Relaxed structures: Pnma NiGe(001) on Pca21 CoAsS(010)

5 cells of NiGe(001) on 3 of CoAsS(010), with [100] along [001]; the film is strained by +4.2% and −2.9% in the plane and −0.7% along its normal. The learned potential PET-MAD placed the film on the substrate, for up to three pairs of terminations. DFT then relaxed up to 6 Å on each side of the interface, with the rest of the substrate held and the rest of the film rigid, and the same atoms of each slab alone.

The strained slab of Pnma NiGe(001) alone (40 Ge and 40 Ni atoms), relaxed in r2SCAN+rVV10:
80
Lattice="5.5386 0 0 0 16.6319 0 0 0 24" pbc="T T F"
Ge 1.917 5.658 6.777
Ge 1.929 15.741 6.773
Ge 1.295 2.384 6.899
Ge 1.436 9.017 6.979
Ge 1.387 12.397 6.96
Ni 3.119 7.51 7.525
Ni 3.101 13.864 7.531
Ni 3.063 1.016 7.599
Ni 3.061 3.752 7.601
Ni 3.07 10.749 7.591
Ni 0.51 0.444 8.083
Ni 0.51 4.322 8.086
Ni 0.508 7.094 8.054
Ni 0.509 14.328 8.055
Ni 0.502 10.694 8.238
Ge 4.667 2.384 8.46
Ge 4.2 5.672 8.606
Ge 4.427 9.042 8.581
Ge 4.467 12.386 8.576
Ge 4.192 15.724 8.601
Ge 2.148 0.697 9.724
Ge 2.147 4.077 9.727
Ge 2.183 7.356 9.683
Ge 2.18 14.053 9.689
Ge 2.196 10.702 9.762
Ni 0.527 2.384 10.296
Ni 0.464 5.742 10.286
Ni 0.506 8.973 10.277
Ni 0.513 12.429 10.285
Ni 0.462 15.67 10.287
Ni 3.271 2.387 10.965
Ni 3.304 5.709 10.975
Ni 3.302 9.023 10.983
Ni 3.301 12.385 10.984
Ni 3.304 15.7 10.975
Ge 4.965 0.73 11.585
Ge 4.966 4.045 11.582
Ge 4.965 7.371 11.615
Ge 4.984 10.702 11.559
Ge 4.965 14.036 11.614
Ge 1.554 2.384 12.536
Ge 1.554 5.711 12.536
Ge 1.554 9.037 12.536
Ge 1.554 12.363 12.536
Ge 1.554 15.69 12.536
Ni 3.249 0.728 13.174
Ni 3.249 4.055 13.174
Ni 3.249 7.381 13.174
Ni 3.249 10.708 13.174
Ni 3.249 14.034 13.174
Ni 0.496 0.722 13.843
Ni 0.496 4.049 13.843
Ni 0.496 7.375 13.843
Ni 0.496 10.701 13.843
Ni 0.496 14.028 13.843
Ge 4.361 2.389 14.442
Ge 4.361 5.715 14.442
Ge 4.361 9.041 14.442
Ge 4.361 12.368 14.442
Ge 4.361 15.694 14.442
Ge 2.202 0.724 15.463
Ge 2.202 4.051 15.463
Ge 2.202 7.377 15.463
Ge 2.202 10.703 15.463
Ge 2.202 14.03 15.463
Ni 0.537 2.392 15.975
Ni 0.537 5.718 15.975
Ni 0.537 9.044 15.975
Ni 0.537 12.371 15.975
Ni 0.537 15.697 15.975
Ni 3.367 2.386 16.599
Ni 3.367 5.712 16.599
Ni 3.367 9.039 16.599
Ni 3.367 12.365 16.599
Ni 3.367 15.692 16.599
Ge 4.937 0.725 17.148
Ge 4.937 4.051 17.148
Ge 4.937 7.378 17.148
Ge 4.937 10.704 17.148
Ge 4.937 14.03 17.148
